Relaxed structures from a DFT study of interstitial H in amorphous Ga-Zn oxide (Ga:Zn = 1:1)

They can include metastable forms and reference structures, such as a clean host or a free molecule. Learned potentials proposed many of the starting structures, and made any amorphous part.

A periodic cell (Ga36HO90Zn36, charge +1), relaxed in r2SCAN:
163
Lattice="12.6413 0 0 0 12.6413 0 0 0 12.6413" pbc="T T T"
Zn 2.828 6.354 0.143
O 7.821 11.833 0.146
Zn 12.13 12.277 0.259
O 11.763 1.593 0.387
Zn 8.757 7.704 0.416
O 5.526 9.736 0.438
O 3.968 2.639 0.53
Ga 10.543 2.942 0.457
O 11.54 4.516 0.689
O 8.973 5.65 0.825
Ga 4.188 10.969 0.862
O 6.458 4.426 1.109
O 10.895 7.627 1.156
Ga 11.745 9.267 1.227
Zn 2.723 1.235 1.294
O 2.535 7.784 1.256
O 10.957 10.991 1.319
Zn 7.25 0.617 1.356
O 1.11 12.436 1.519
Ga 5.365 3.057 1.667
Zn 6.248 8.111 1.655
Zn 7.156 10.658 1.662
O 9.22 2.887 1.76
Ga 10.904 5.898 1.842
O 8.06 8.931 1.871
Ga 8.126 4.468 2.05
O 5.528 11.828 2.008
Zn 0.047 1.297 2.323
O 6.636 1.998 2.539
O 1.403 2.651 2.507
O 0.418 9.434 2.518
O 3.305 10.553 2.566
Ga 1.496 10.991 2.607
O 12.627 5.896 2.727
Zn 3.46 8.426 2.811
O 8.357 12.03 2.777
Ga 10.184 11.781 2.877
O 3.475 0.935 3.058
Ga 0.575 4.21 3.223
O 9.807 5.207 3.196
O 5.283 7.918 3.233
O 11.175 0.621 3.25
O 4.462 3.566 3.289
Zn 10.104 2.228 3.365
Zn 0.678 7.574 3.423
Ga 4.554 12.178 3.546
O 7.209 4.939 3.623
Zn 8.93 9.09 3.609
Ga 2.879 2.614 3.842
O 11.712 3.349 4.001
O 10.37 10.397 4.028
Ga 6.977 1.757 4.284
O 2.078 4.387 4.301
O 2.449 7.545 4.278
O 0.946 11.494 4.321
Ga 5.648 4.409 4.466
O 9.616 7.608 4.542
O 7.238 9.71 4.463
Zn 8.41 6.084 4.596
Zn 12.145 10.21 4.65
Zn 7.663 11.527 4.569
O 6.096 0.145 4.718
O 8.781 1.665 4.677
Ga 10.709 4.687 4.745
Ga 6.119 8.341 4.838
Ga 2.946 5.885 4.924
O 12.604 8.419 5.168
H 11.641 0.643 5.303
O 3.786 11.676 5.253
O 2.319 1.659 5.354
O 4.702 5.656 5.406
Ga 2.058 12.471 5.405
O 6.317 2.984 5.465
O 11.7 5.972 5.555
O 7.162 7.036 5.771
Ga 10.93 7.717 5.769
O 9.29 4.544 6
O 11.289 0.681 6.21
Ga 9.442 0.875 6.225
O 8.681 11.84 6.191
Zn 1.606 8.177 6.314
O 5.04 8.489 6.302
Zn 5.176 0.101 6.393
Zn 4.109 10.085 6.512
O 2.114 6.18 6.581
Zn 7.729 3.276 6.774
O 10.784 9.484 6.8
Zn 0.258 5.838 7.036
Zn 5.409 6.678 7.065
O 2.355 9.72 7.133
O 1.377 12.447 7.128
Zn 2.559 2.055 7.256
Ga 8.146 7.487 7.301
Ga 9.259 10.489 7.251
O 3.591 3.656 7.433
O 9.92 6.979 7.358
O 8.918 1.964 7.529
Ga 10.122 5.145 7.6
Zn 12.44 0.929 7.765
O 4.342 1.046 7.81
O 7.985 9.24 7.804
O 5.297 11.116 7.814
O 11.804 4.485 7.894
Ga 2.95 5.211 7.972
O 0.306 7.623 8.011
Ga 1.711 11.01 8.229
O 6.569 3.629 8.302
Ga 11.823 9.044 8.278
O 1.039 2.213 8.433
O 7.021 6.57 8.421
O 4.206 6.359 8.578
Zn 4.885 2.857 8.654
Zn 6.264 9.659 8.715
O 0.126 10.513 8.937
O 9.591 11.165 8.922
O 9.178 4.47 9.009
Ga 4.515 12.296 9.027
Ga 0.367 3.751 9.085
Zn 9.591 2.559 9.239
Ga 7.363 4.965 9.198
O 1.572 5.147 9.188
O 11.183 1.26 9.358
O 2.872 11.622 9.577
Zn 0.947 6.957 9.766
O 10.934 8.822 9.84
Ga 9.956 12.628 9.928
O 5.198 8.582 10.068
Zn 9.11 9.553 10.1
Ga 4.06 7.155 10.212
O 8.458 0.982 10.344
O 5.455 0.077 10.495
O 4.161 2.64 10.457
O 7.265 10.14 10.474
Zn 12.08 10.552 10.732
O 12.504 3.443 10.815
O 2.398 7.667 10.81
Zn 12.44 1.525 10.964
O 7.324 4.642 11.023
Zn 7.211 12.138 10.966
O 9.535 6.724 11.052
O 12.385 6.494 11.238
O 0.686 12.451 11.27
Ga 11.022 7.776 11.423
O 10.734 11.814 11.385
Ga 2.4 11.862 11.376
Zn 7.769 2.519 11.457
Ga 6.213 8.999 11.532
O 9.579 3.318 11.56
Zn 3.362 3.915 11.6
Ga 9.076 5.121 11.623
O 4.336 5.823 11.56
Ga 4.811 1.435 11.712
Ga 0.152 4.858 11.985
O 9.628 9.129 12.004
O 12.506 9.224 12.155
Zn 6.117 5.607 12.275
Zn 1.802 8.757 12.355
O 2.761 10.4 12.394
O 3.636 0.109 12.505
O 6.441 1.751 12.524
O 1.889 4.74 12.484
O 6.762 7.47 12.491
Zn 9.461 10.926 12.61

A periodic cell (Ga36HO90Zn36, charge +1), relaxed in HSE06:
163
Lattice="12.6413 0 0 0 12.6413 0 0 0 12.6413" pbc="T T T"
Zn 2.822 6.352 0.121
O 7.83 11.826 0.147
Zn 12.137 12.282 0.257
O 11.752 1.6 0.387
Zn 8.762 7.708 0.416
O 5.53 9.738 0.444
O 3.985 2.637 0.538
Ga 10.541 2.952 0.469
O 11.54 4.524 0.683
O 8.973 5.654 0.83
Ga 4.189 10.965 0.866
O 6.464 4.42 1.107
O 10.913 7.625 1.152
O 2.547 7.78 1.241
Ga 11.752 9.27 1.221
Zn 2.738 1.23 1.296
O 10.965 10.993 1.32
Zn 7.23 0.609 1.353
O 1.115 12.437 1.521
Ga 5.364 3.068 1.681
Zn 6.26 8.117 1.66
Zn 7.162 10.66 1.663
O 9.23 2.906 1.777
Ga 10.912 5.899 1.841
O 8.066 8.93 1.871
O 5.522 11.824 2.014
Ga 8.129 4.477 2.051
Zn 0.05 1.294 2.316
O 6.625 1.994 2.538
O 1.399 2.654 2.521
O 0.415 9.441 2.52
O 3.3 10.553 2.557
Ga 1.501 10.993 2.606
O 12.622 5.885 2.742
Zn 3.459 8.41 2.806
O 8.361 12.024 2.776
Ga 10.186 11.783 2.872
O 3.483 0.943 3.061
O 11.171 0.624 3.24
Ga 0.574 4.205 3.24
O 9.813 5.225 3.197
O 5.285 7.917 3.231
O 4.461 3.572 3.295
Zn 10.104 2.23 3.38
Zn 0.67 7.571 3.436
Ga 4.558 12.188 3.549
O 7.204 4.955 3.612
Zn 8.931 9.096 3.617
Ga 2.877 2.615 3.841
O 11.705 3.363 4.011
O 10.376 10.403 4.018
Ga 6.972 1.757 4.279
O 2.081 4.385 4.303
O 2.444 7.532 4.27
O 0.955 11.501 4.314
O 7.226 9.714 4.446
Ga 5.65 4.419 4.459
Zn 8.411 6.083 4.605
O 9.612 7.615 4.553
Zn 12.155 10.206 4.619
Zn 7.663 11.528 4.572
O 6.095 0.149 4.721
O 8.771 1.644 4.671
Ga 10.715 4.71 4.742
Ga 6.117 8.344 4.83
Ga 2.942 5.883 4.926
O 12.595 8.424 5.176
O 3.786 11.676 5.247
H 11.628 0.645 5.292
O 2.328 1.653 5.349
O 6.33 2.997 5.447
O 4.696 5.651 5.402
Ga 2.06 12.469 5.406
O 11.692 5.984 5.573
O 7.16 7.048 5.767
Ga 10.921 7.725 5.779
O 9.294 4.548 5.988
O 11.278 0.689 6.195
Ga 9.434 0.859 6.213
O 8.689 11.823 6.195
Zn 1.594 8.176 6.325
O 5.037 8.492 6.286
Zn 5.171 0.084 6.397
Zn 4.104 10.08 6.524
O 2.107 6.178 6.576
Zn 7.719 3.269 6.779
O 10.77 9.469 6.821
Zn 0.25 5.845 7.055
Zn 5.399 6.687 7.058
O 2.351 9.721 7.139
O 1.368 12.434 7.12
Zn 2.563 2.072 7.244
Ga 8.134 7.485 7.3
Ga 9.254 10.479 7.266
O 9.902 6.973 7.358
O 8.901 1.942 7.51
O 3.592 3.666 7.455
Ga 10.116 5.145 7.589
Zn 12.439 0.929 7.747
O 4.34 1.044 7.809
O 7.978 9.234 7.809
O 5.286 11.116 7.823
O 11.79 4.484 7.893
Ga 2.944 5.222 7.969
O 0.305 7.629 8.019
Ga 1.706 11.01 8.231
O 6.574 3.615 8.319
Ga 11.821 9.042 8.287
O 1.026 2.227 8.397
O 7.016 6.55 8.405
O 4.189 6.374 8.574
Zn 4.882 2.854 8.664
Zn 6.269 9.673 8.737
O 0.127 10.506 8.938
O 9.588 11.156 8.932
O 9.174 4.453 8.988
Ga 4.505 12.302 9.027
Ga 0.356 3.749 9.072
Zn 9.582 2.541 9.207
Ga 7.37 4.959 9.194
O 1.55 5.153 9.158
O 11.179 1.25 9.349
O 2.864 11.631 9.574
Zn 0.952 6.954 9.776
O 10.944 8.816 9.851
Ga 9.96 12.621 9.926
O 5.204 8.575 10.082
Zn 9.114 9.544 10.112
Ga 4.067 7.152 10.213
O 8.47 0.982 10.333
O 5.448 0.07 10.491
O 4.162 2.631 10.469
O 7.266 10.135 10.488
Zn 12.073 10.537 10.732
O 12.514 3.442 10.804
O 2.408 7.655 10.818
Zn 12.425 1.526 10.964
O 7.335 4.651 11.018
Zn 7.207 12.148 10.975
O 9.544 6.72 11.064
O 12.387 6.491 11.243
O 0.696 12.462 11.278
Ga 11.027 7.769 11.432
O 10.741 11.816 11.379
Ga 2.404 11.872 11.375
Zn 7.778 2.521 11.451
Ga 6.212 8.999 11.542
O 9.576 3.328 11.581
Zn 3.376 3.91 11.619
Ga 9.075 5.124 11.636
O 4.346 5.818 11.555
Ga 4.817 1.43 11.713
Ga 0.151 4.852 11.978
O 9.645 9.128 12.009
O 12.52 9.229 12.162
Zn 6.127 5.609 12.273
Zn 1.821 8.769 12.355
O 2.779 10.412 12.381
O 3.639 0.114 12.503
O 6.455 1.73 12.502
O 1.884 4.736 12.474
O 6.764 7.474 12.493
Zn 9.476 10.929 12.612

A periodic cell (Ga36O90Zn36), relaxed in r2SCAN:
162
Lattice="12.6413 0 0 0 12.6413 0 0 0 12.6413" pbc="T T T"
Zn 9.465 10.875 0.003
O 7.834 11.816 0.149
Zn 2.838 6.308 0.163
O 11.804 1.633 0.34
Zn 12.117 12.3 0.324
O 4.002 2.657 0.546
Ga 10.569 2.962 0.485
Zn 8.747 7.709 0.493
O 5.523 9.731 0.481
O 11.59 4.534 0.688
O 8.991 5.691 0.786
Ga 4.158 10.946 0.91
O 6.505 4.423 1.098
O 10.932 7.632 1.097
O 2.761 7.82 1.161
Ga 11.811 9.259 1.212
Zn 2.747 1.244 1.315
Zn 7.267 0.599 1.365
O 10.956 10.938 1.357
O 1.104 12.414 1.575
Ga 5.425 3.046 1.666
Zn 6.208 8.101 1.689
Zn 7.133 10.651 1.681
O 9.276 2.962 1.814
Ga 10.986 5.931 1.822
O 8.043 8.921 1.916
Ga 8.169 4.523 2.04
O 5.507 11.835 2.011
Zn 0.106 1.321 2.352
O 0.524 9.361 2.429
O 1.436 2.69 2.517
O 6.702 2.002 2.553
O 3.267 10.569 2.61
O 0.043 5.971 2.735
Ga 1.427 10.97 2.716
Zn 3.406 8.456 2.839
O 8.329 12.02 2.771
Ga 10.174 11.805 2.876
O 11.128 0.685 3.035
O 3.5 0.964 3.069
Ga 0.622 4.269 3.219
O 9.855 5.318 3.176
O 4.526 3.575 3.294
O 5.238 7.906 3.266
Zn 10.155 2.284 3.433
O 7.239 5.032 3.592
Zn 0.545 7.698 3.599
Ga 4.568 12.199 3.564
Zn 8.914 9.186 3.651
Ga 2.927 2.652 3.851
O 11.748 3.441 4.017
O 10.289 10.538 4.156
Ga 7.066 1.742 4.295
O 2.132 4.438 4.283
O 2.399 7.597 4.321
O 7.156 9.764 4.423
O 0.906 11.525 4.408
Ga 5.708 4.439 4.455
Zn 8.447 6.155 4.587
O 9.619 7.706 4.567
Zn 7.689 11.554 4.599
O 6.1 0.18 4.721
O 8.87 1.557 4.699
Ga 10.778 4.824 4.725
Ga 6.099 8.362 4.843
Ga 2.963 5.943 4.94
O 12.557 8.717 5.245
Zn 11.844 10.821 5.303
O 3.806 11.681 5.26
O 2.371 1.697 5.353
O 6.453 3.035 5.436
O 4.719 5.651 5.414
Ga 2.082 12.514 5.394
O 11.789 6.147 5.468
O 7.177 7.081 5.76
Ga 10.953 7.867 5.764
O 9.347 4.639 5.953
Ga 9.626 0.713 6.222
Zn 1.564 8.274 6.3
O 5.037 8.49 6.324
O 8.479 11.877 6.329
Zn 5.215 0.083 6.41
O 11.286 12.595 6.36
Zn 4.113 10.097 6.521
O 2.137 6.217 6.599
Zn 7.864 3.204 6.755
O 10.736 9.601 6.87
Zn 0.265 5.926 7.014
Zn 5.415 6.675 7.064
O 2.401 9.704 7.227
O 1.523 12.488 7.157
Zn 2.534 2.006 7.29
O 9.945 7.036 7.347
Ga 8.156 7.496 7.298
Ga 9.179 10.557 7.348
O 9.206 2.011 7.406
O 3.571 3.616 7.475
Ga 10.12 5.197 7.594
Zn 12.363 0.811 7.679
O 4.377 1.038 7.822
O 11.811 4.568 7.832
O 5.301 11.108 7.843
O 7.974 9.222 7.877
Ga 2.945 5.196 7.966
O 0.296 7.684 8.019
O 0.895 2.198 8.294
O 6.66 3.5 8.299
Ga 11.818 9.103 8.314
Ga 1.747 11.037 8.257
O 7.043 6.498 8.367
Zn 4.92 2.84 8.641
O 4.237 6.299 8.588
Zn 6.237 9.644 8.755
O 0.127 10.586 8.933
Ga 0.33 3.746 9.013
O 9.201 4.444 8.975
O 9.497 11.177 9.034
Ga 4.532 12.302 9.05
Zn 9.643 2.538 9.206
Ga 7.379 4.904 9.164
O 1.549 5.137 9.16
O 11.185 1.243 9.425
O 2.888 11.649 9.615
Zn 0.947 6.961 9.748
O 10.944 8.872 9.875
Ga 9.957 12.635 10.003
O 5.208 8.533 10.092
Zn 9.076 9.518 10.128
Ga 4.062 7.112 10.213
O 8.444 1.006 10.333
O 5.467 0.066 10.526
O 4.187 2.619 10.455
O 7.228 10.126 10.512
O 12.51 3.46 10.76
O 2.406 7.653 10.782
Zn 12.12 10.601 10.759
O 9.591 6.684 10.929
Zn 12.424 1.536 10.985
O 7.335 4.637 10.998
Zn 7.228 12.123 10.971
O 12.409 6.51 11.241
O 0.68 12.443 11.307
Ga 11.016 7.769 11.426
Ga 2.4 11.879 11.407
Zn 7.783 2.525 11.461
O 4.353 5.78 11.549
O 10.732 11.809 11.453
O 9.586 3.333 11.597
Zn 3.396 3.902 11.596
Ga 9.089 5.136 11.596
Ga 6.188 8.985 11.571
Ga 4.827 1.43 11.732
Ga 0.168 4.856 11.94
O 9.584 9.079 12.012
O 12.544 9.234 12.133
Zn 6.135 5.6 12.267
Zn 1.843 8.748 12.344
O 2.794 10.402 12.38
O 3.622 0.137 12.527
O 6.458 1.756 12.548
O 1.901 4.717 12.464
O 6.753 7.461 12.527

A periodic cell (Ga36HO90Zn36, charge -1), relaxed in r2SCAN:
163
Lattice="12.6413 0 0 0 12.6413 0 0 0 12.6413" pbc="T T T"
Zn 2.655 6.343 0.035
O 11.456 1.562 0.144
O 7.917 12.05 0.121
Ga 10.397 2.984 0.343
Zn 8.832 7.931 0.384
O 5.614 9.826 0.397
O 3.93 2.596 0.586
O 11.373 4.557 0.568
O 8.863 5.617 0.938
Ga 4.176 10.915 0.936
Ga 11.569 9.396 1.087
Zn 7.599 1.009 1.207
O 6.359 4.453 1.151
Zn 12.246 0.324 1.327
O 2.315 7.653 1.306
O 10.783 7.689 1.252
O 10.987 11.205 1.254
Zn 2.648 1.19 1.375
O 1.346 12.353 1.542
O 9.072 2.739 1.639
Zn 7.209 10.898 1.595
Ga 5.284 3.068 1.734
Zn 6.311 8.278 1.653
Ga 10.799 5.914 1.813
O 8.079 9.119 1.819
Ga 8.02 4.378 2.069
O 5.458 11.709 2.139
O 1.474 2.628 2.401
O 0.306 9.424 2.368
O 6.621 2.029 2.537
O 3.221 10.286 2.486
O 12.59 5.828 2.596
Ga 1.49 10.871 2.58
Zn 3.473 8.325 2.758
O 8.382 12.18 2.769
Ga 10.164 11.78 2.879
Ga 0.639 4.167 2.984
O 11.267 0.64 3.075
O 3.627 1.047 3.107
O 9.874 4.962 3.14
Zn 0.736 7.565 3.125
Zn 10.12 2.229 3.223
O 5.316 7.878 3.167
O 4.397 3.658 3.308
Zn 8.939 8.999 3.561
Ga 4.703 12.336 3.678
Ga 2.818 2.623 3.763
O 7.241 4.642 3.751
O 11.848 3.228 3.926
O 10.393 10.298 3.867
O 2.423 7.46 4.205
Ga 7.113 1.84 4.278
O 1.991 4.343 4.298
O 0.898 11.438 4.289
O 9.66 7.446 4.37
Zn 12.562 1.394 4.499
O 7.321 9.671 4.51
Zn 7.619 11.523 4.517
Ga 5.609 4.287 4.584
Zn 8.478 5.863 4.644
Zn 12.114 10.148 4.607
O 6.197 0.219 4.743
O 8.903 1.742 4.657
Ga 10.874 4.616 4.673
Ga 6.134 8.325 4.774
Ga 2.903 5.822 4.891
O 12.628 8.366 5.036
O 1.893 1.559 5.167
O 3.785 11.657 5.177
O 4.654 5.587 5.432
O 11.839 5.936 5.443
Ga 2.074 12.283 5.431
O 6.103 2.763 5.532
O 7.174 6.982 5.615
Ga 10.962 7.636 5.622
O 9.46 4.442 5.835
O 8.942 11.774 5.905
O 11.504 0.872 6.023
Ga 9.675 0.838 6.103
Zn 1.633 8.195 6.157
O 4.971 8.452 6.172
Zn 5.595 1.055 6.469
Zn 4.195 10.162 6.474
O 2.123 6.159 6.567
O 10.784 9.394 6.677
Zn 0.243 5.878 7.035
Zn 5.343 6.699 6.994
O 2.354 9.751 6.996
Zn 2.525 1.998 7.092
Ga 9.21 10.388 7.054
O 1.389 12.411 7.14
O 9.899 6.88 7.195
Ga 8.127 7.384 7.175
O 3.624 3.607 7.414
Ga 10.091 5.036 7.446
H 6.756 0.397 7.471
O 7.926 9.139 7.634
Zn 12.431 1.012 7.676
O 4.164 1.022 7.762
O 9.285 1.405 7.77
O 11.802 4.495 7.878
Ga 2.963 5.185 7.931
O 5.248 10.912 7.932
O 0.318 7.635 7.98
O 7.004 6.269 8.15
Ga 11.77 9.022 8.226
Ga 1.698 10.94 8.22
Zn 7.469 1.539 8.342
O 1.08 2.278 8.283
O 4.223 6.308 8.584
Zn 6.349 9.606 8.745
O 9.465 11.186 8.669
Zn 4.638 2.766 8.829
O 9.181 4.403 8.898
O 0.119 10.416 8.947
Ga 4.484 12.225 8.92
Ga 0.423 3.743 9.043
O 6.571 3.116 9.054
Ga 7.37 4.79 9.111
O 1.614 5.138 9.188
Ga 9.783 0.23 9.34
O 11.294 1.392 9.336
O 10.717 8.701 9.65
O 2.862 11.555 9.559
Zn 10.381 3.113 9.725
Zn 0.979 6.985 9.715
O 8.223 0.938 10.143
O 5.313 8.426 10.081
Zn 9.238 9.867 10.139
Ga 4.075 7.087 10.235
O 5.401 0.13 10.398
O 7.31 10.147 10.494
O 3.899 2.531 10.566
O 12.172 3.583 10.637
O 2.41 7.618 10.845
Zn 12.193 10.783 10.798
O 10.623 11.983 10.887
Zn 7.493 2.642 11.037
O 7.252 4.879 10.974
Zn 7.129 12.138 10.983
Zn 12.053 0.967 11.06
O 12.341 6.567 11.137
O 9.493 6.879 11.303
Ga 11.044 7.911 11.3
O 0.742 12.277 11.323
Ga 2.461 11.779 11.393
O 9.388 3.428 11.487
Ga 6.256 8.99 11.535
O 4.26 5.765 11.614
Zn 3.232 3.837 11.743
Ga 8.909 5.264 11.738
Ga 4.765 1.381 11.755
Ga 12.619 4.902 11.861
O 12.471 9.222 12.055
O 9.835 9.397 12.061
Zn 6.043 5.677 12.345
O 2.896 10.269 12.313
O 6.438 1.847 12.404
O 1.692 4.71 12.43
Zn 1.737 8.777 12.408
Zn 9.666 11.364 12.433
O 6.806 7.498 12.535
O 3.677 0.028 12.557

A periodic cell (Ga36HO90Zn36, charge -1), relaxed in HSE06:
163
Lattice="12.6413 0 0 0 12.6413 0 0 0 12.6413" pbc="T T T"
Zn 2.654 6.341 0.021
O 11.453 1.572 0.147
O 7.92 12.047 0.129
Ga 10.397 2.994 0.344
Zn 8.845 7.932 0.392
O 5.613 9.82 0.395
O 3.942 2.594 0.59
O 11.376 4.562 0.561
O 8.866 5.61 0.936
Ga 4.178 10.911 0.925
O 6.362 4.448 1.145
Ga 11.566 9.4 1.081
Zn 7.579 1.006 1.203
O 2.313 7.65 1.296
O 10.797 7.688 1.26
O 10.984 11.207 1.273
Zn 12.234 0.344 1.353
Zn 2.654 1.186 1.373
O 1.337 12.359 1.527
O 9.083 2.755 1.647
Zn 7.208 10.898 1.602
Ga 5.284 3.074 1.739
Zn 6.319 8.283 1.653
Ga 10.806 5.913 1.807
O 8.084 9.118 1.82
Ga 8.018 4.38 2.064
O 5.448 11.705 2.134
O 1.474 2.636 2.402
O 0.298 9.437 2.376
O 6.623 2.037 2.536
O 3.214 10.281 2.461
O 12.589 5.816 2.603
Ga 1.496 10.882 2.561
Zn 3.47 8.317 2.752
O 8.377 12.176 2.781
Ga 10.156 11.785 2.889
Ga 0.641 4.164 2.996
O 11.253 0.645 3.086
O 3.622 1.045 3.108
O 9.88 4.983 3.139
Zn 0.737 7.557 3.124
Zn 10.108 2.234 3.241
O 5.314 7.873 3.158
O 4.399 3.65 3.309
Zn 8.935 9.008 3.572
O 7.235 4.656 3.737
Ga 4.697 12.333 3.671
Ga 2.815 2.62 3.756
O 11.845 3.241 3.935
O 10.387 10.312 3.881
O 2.42 7.448 4.197
Ga 7.109 1.829 4.274
O 2 4.341 4.293
O 0.914 11.442 4.268
O 9.652 7.458 4.391
Zn 12.551 1.412 4.521
O 7.294 9.671 4.485
Zn 12.14 10.128 4.527
Zn 7.616 11.519 4.535
Ga 5.612 4.286 4.575
Zn 8.476 5.865 4.648
O 6.188 0.218 4.735
O 8.892 1.728 4.669
Ga 10.88 4.643 4.664
Ga 6.127 8.318 4.765
Ga 2.902 5.821 4.891
O 12.621 8.367 5.041
O 1.896 1.558 5.165
O 3.779 11.652 5.164
O 4.649 5.573 5.428
Ga 2.074 12.282 5.422
O 6.107 2.764 5.516
O 11.829 5.95 5.46
O 7.169 6.986 5.616
Ga 10.954 7.647 5.636
O 9.469 4.447 5.821
O 8.934 11.761 5.925
O 11.494 0.871 6.03
Ga 9.67 0.821 6.107
Zn 1.625 8.194 6.161
O 4.967 8.449 6.159
Zn 5.587 1.062 6.458
Zn 4.196 10.158 6.478
O 2.119 6.156 6.561
O 10.768 9.369 6.705
Zn 0.238 5.882 7.048
Zn 5.338 6.698 6.986
O 2.356 9.749 6.998
Zn 2.523 2.001 7.099
Ga 9.212 10.378 7.072
O 1.39 12.403 7.129
O 9.881 6.868 7.2
Ga 8.117 7.381 7.175
O 3.615 3.611 7.433
Ga 10.086 5.03 7.435
H 6.75 0.406 7.471
O 7.92 9.135 7.632
Zn 12.425 1.002 7.684
O 4.167 1.024 7.762
O 9.287 1.382 7.773
O 11.791 4.491 7.874
Ga 2.959 5.192 7.926
O 5.248 10.912 7.936
O 0.318 7.637 7.987
O 6.999 6.261 8.144
Ga 11.773 9.019 8.235
Ga 1.701 10.94 8.213
Zn 7.481 1.55 8.348
O 1.065 2.283 8.269
O 4.21 6.318 8.58
O 9.47 11.179 8.679
Zn 4.638 2.765 8.838
Zn 6.355 9.615 8.759
O 9.175 4.388 8.88
O 0.126 10.414 8.937
Ga 4.487 12.227 8.915
Ga 0.415 3.744 9.032
O 6.572 3.124 9.059
Ga 7.375 4.792 9.108
O 1.598 5.141 9.162
Ga 9.781 0.224 9.346
O 11.285 1.386 9.348
O 2.867 11.557 9.547
Zn 10.385 3.119 9.731
Zn 0.985 6.98 9.722
O 10.737 8.707 9.669
O 8.228 0.935 10.146
O 5.32 8.421 10.091
Ga 4.082 7.087 10.233
Zn 9.251 9.867 10.155
O 5.397 0.123 10.396
O 7.317 10.142 10.508
O 3.9 2.527 10.574
O 12.172 3.598 10.625
O 2.421 7.614 10.845
Zn 12.199 10.777 10.79
O 10.619 11.969 10.89
Zn 7.496 2.645 11.032
O 7.266 4.891 10.967
Zn 7.129 12.142 10.99
Zn 12.045 0.949 11.071
O 12.351 6.57 11.148
O 9.512 6.877 11.316
Ga 11.056 7.91 11.311
O 0.752 12.272 11.293
Ga 2.467 11.782 11.379
O 9.39 3.437 11.491
Ga 6.262 8.986 11.54
O 4.269 5.768 11.61
Ga 8.914 5.269 11.741
Ga 4.765 1.376 11.752
Zn 3.246 3.836 11.757
Ga 12.622 4.901 11.857
O 12.48 9.224 12.063
O 9.858 9.396 12.079
Zn 6.053 5.68 12.339
O 2.903 10.278 12.298
O 6.439 1.838 12.389
O 1.693 4.708 12.415
Zn 1.751 8.782 12.405
Zn 9.673 11.368 12.45
O 3.676 0.029 12.546
O 6.816 7.501 12.535
